Relaxed crystal structures

ScB3S6 (P-6), relaxed in r2SCAN+rVV10:
{"group": "P-6", "cell": {"a": 8.865, "c": 3.112}, "sites": [["Sc", "1a", 0, 0, 0], ["B", "3k", 0.0326, 0.3438, 0.5], ["S", "3j", 0.4441, 0.0497, 0], ["S", "3k", 0.0795, 0.8238, 0.5]]}

ScB3S6 (P63/m), relaxed in r2SCAN+rVV10:
{"group": "P6_3/m", "cell": {"a": 8.655, "c": 6.641}, "sites": [["Sc", "2b", 0, 0, 0], ["B", "6h", 0.4482, 0.1679, 0.25], ["S", "6h", 0.2191, 0.9793, 0.25], ["S", "6h", 0.4838, 0.3911, 0.25]]}

ScB3S6 (P31c), relaxed in r2SCAN+rVV10:
{"group": "P31c", "cell": {"a": 9.101, "c": 5.52}, "sites": [["Sc", "2b", "1/3", "2/3", 0.585], ["B", "6c", 0.5084, 0.6233, 0.0102], ["S", "6c", 0.5787, 0.6712, 0.3492], ["S", "6c", 0.5566, 0.8471, 0.9058]]}

ScB3S6 (P2/m), relaxed in r2SCAN+rVV10:
{"group": "P2/m", "cell": {"a": 5.86, "b": 9.426, "c": 6.252, "beta": 95.16}, "sites": [["Sc", "1a", 0, 0, 0], ["Sc", "1h", 0.5, 0.5, 0.5], ["B", "2m", 0.3626, 0, 0.6529], ["B", "4o", 0.1349, 0.3325, 0.6669], ["S", "2m", 0.3095, 0, 0.3484], ["S", "2n", 0.257, 0.5, 0.8235], ["S", "4o", 0.1956, 0.3236, 0.3708], ["S", "4o", 0.2634, 0.1656, 0.8213]]}

ScB3S6 (P-31c), relaxed in r2SCAN+rVV10:
{"group": "P-31c", "cell": {"a": 10.038, "c": 5.152}, "sites": [["Sc", "2c", "1/3", "2/3", 0.25], ["B", "6h", 0.5035, 0.4965, 0.25], ["S", "12i", 0.6633, 0.5539, -0.0045]]}

ScB3S6 (P21/c), relaxed in r2SCAN+rVV10:
{"group": "P2_1/c", "cell": {"a": 16.185, "b": 3.907, "c": 12.137, "beta": 92.37}, "sites": [["Sc", "4e", -0.0021, 0.2582, 0.8658], ["S", "4e", 0.0974, 0.267, 0.0488], ["S", "4e", 0.0798, 0.7441, 0.3096], ["B", "4e", 0.2052, 0.4277, 0.0493], ["S", "4e", 0.2491, 0.5076, 0.1856], ["S", "4e", 0.2504, 0.4772, 0.9174], ["B", "4e", 0.3508, 0.6936, 0.1794], ["B", "4e", 0.3509, 0.6755, 0.9328], ["S", "4e", 0.4087, 0.7975, 0.0584], ["S", "4e", 0.4118, 0.7659, 0.3089]]}

ScB3S6 (Pa-3), relaxed in r2SCAN+rVV10:
{"group": "Pa-3", "cell": {"a": 10.9}, "sites": [["Sc", "8c", 0.3772, 0.3772, 0.3772], ["B", "24d", 0.1415, 0.1999, 0.3676], ["S", "24d", 0.3677, 0.3083, 0.1431], ["S", "24d", 0.0872, 0.2817, 0.0401]]}

ScB3S6 (P-6c2), relaxed in r2SCAN+rVV10:
{"group": "P-6c2", "cell": {"a": 8.666, "c": 6.871}, "sites": [["Sc", "2a", 0, 0, 0], ["B", "6k", 0.4483, 0.1692, 0.25], ["S", "6k", 0.2187, 0.9844, 0.25], ["S", "6k", 0.4838, 0.3917, 0.25]]}

ScB3S6 (P321), relaxed in r2SCAN+rVV10:
{"group": "P321", "cell": {"a": 9.359, "c": 5.924}, "sites": [["Sc", "2d", "1/3", "2/3", 0.453], ["B", "6g", 0.4849, 0.6122, 0.8666], ["S", "6g", 0.5335, 0.6365, 0.1899], ["S", "6g", 0.5556, 0.829, 0.7523]]}

ScB3S6 (P21/c), relaxed in r2SCAN+rVV10:
{"group": "P2_1/c", "cell": {"a": 34.5, "b": 3.874, "c": 12.101, "beta": 89.28}, "sites": [["Sc", "4e", 0.0493, 0.2497, 0.0387], ["Sc", "4e", 0.05, 0.7506, 0.2877], ["S", "4e", 0.0001, 0.2497, 0.8744], ["S", "4e", 0.0859, 0.2508, 0.2102], ["S", "4e", 0.0848, 0.7505, 0.4612], ["S", "4e", 0.1803, 0.8063, 0.0786], ["S", "4e", 0.1784, 0.7452, 0.328], ["B", "4e", 0.2079, 0.7009, 0.2012], ["B", "4e", 0.2075, 0.7033, 0.9531], ["S", "4e", 0.256, 0.5198, 0.2101], ["S", "4e", 0.2554, 0.5178, 0.94], ["B", "4e", 0.2748, 0.4346, 0.0741], ["S", "4e", 0.3184, 0.1558, 0.0716], ["B", "4e", 0.362, 0.4337, 0.0695], ["S", "4e", 0.3812, 0.52, 0.2036], ["S", "4e", 0.3808, 0.5181, 0.9334], ["B", "4e", 0.4293, 0.7012, 0.1903], ["B", "4e", 0.4292, 0.694, 0.942], ["S", "4e", 0.457, 0.7922, 0.0647], ["S", "4e", 0.4585, 0.7603, 0.3149]]}

ScB3S6 (P21/c), relaxed in r2SCAN+rVV10:
{"group": "P2_1/c", "cell": {"a": 6.15, "b": 11.129, "c": 10.064, "beta": 90.81}, "sites": [["Sc", "4e", 0.232, 0.0321, 0.3728], ["B", "4e", 0.0652, 0.2471, 0.1573], ["B", "4e", 0.235, 0.7308, 0.5935], ["B", "4e", 0.4401, 0.7466, 0.867], ["S", "4e", 0.04, 0.2304, 0.3428], ["S", "4e", 0.107, 0.0892, 0.6154], ["S", "4e", 0.1882, 0.6566, 0.4193], ["S", "4e", 0.3167, 0.1462, 0.1289], ["S", "4e", 0.4045, 0.6409, 0.7186], ["S", "4e", 0.4206, 0.6415, 0.0236]]}
